HfPd6Sn (P4/mmm)

HfPd6Sn was built from HfRh6Sn (P4/mmm; itself a constructed crystal) by replacing Rh by Pd.

The geometry is from PBEsol (Quantum ESPRESSO, 60 Ry cutoff) under symmetry constraints. Values from the machine-learned potential PET-OMat-S and r2SCAN (VASP) follow a separate relaxation.

Computing times, on virtual CPUs of a shared Intel Xeon server
Method | k-points | One run
PBEsol (Quantum ESPRESSO) | 9×9×5 | 2 min on 8 CPUs
r2SCAN (VASP) | 9×9×5 | not given
mBEEF (VASP) | 9×9×5 | not given
HSE06 (VASP) | 8×8×4 | not given
PET-OMat-S | n/a | under 1 s on 1 CPU
One run is the wall time to compute the 8-atom cell from scratch, at fixed geometry with those k-points, plus any analysis of its bands, orbitals and charges, which differs between methods. HSE06 (VASP) takes its exact exchange from every second k-point along each axis.

The density of states is a broadened average over interpolated bands, and can be 20% or more from the value at the Fermi level itself.

Formation energy (eV/atom): PBEsol gives −0.741, PET-OMat-S gives −0.713, r2SCAN gives −0.711
Volume per atom (Å³): PBEsol gives 15.59, PET-OMat-S gives 16.29, r2SCAN gives 15.93
Bulk modulus (GPa): PET-OMat-S gives 157
Density of states at E_F (states/eV per atom): PBEsol gives 0.18, r2SCAN gives 0.19

It has no band gap in PBEsol, and the states at the Fermi level are mainly Pd d and Pd p. It has none in HSE06 either.

At 0 K, PET-OMat-S finds no imaginary vibration in a supercell of 32 atoms.

data_HfPd6Sn
_symmetry_space_group_name_H-M 'P4/mmm'
_symmetry_Int_Tables_number 123
_cell_length_a 3.965
_cell_length_b 3.965
_cell_length_c 7.935
_cell_angle_alpha 90
_cell_angle_beta 90
_cell_angle_gamma 90
loop_
_atom_site_label
_atom_site_fract_x
_atom_site_fract_y
_atom_site_fract_z
Pd1 0.5 0.5 0
Pd2 0.5 0.5 0.5
Pd3 0 0.5 0.2458
Sn1 0 0 0.5
Hf1 0 0 0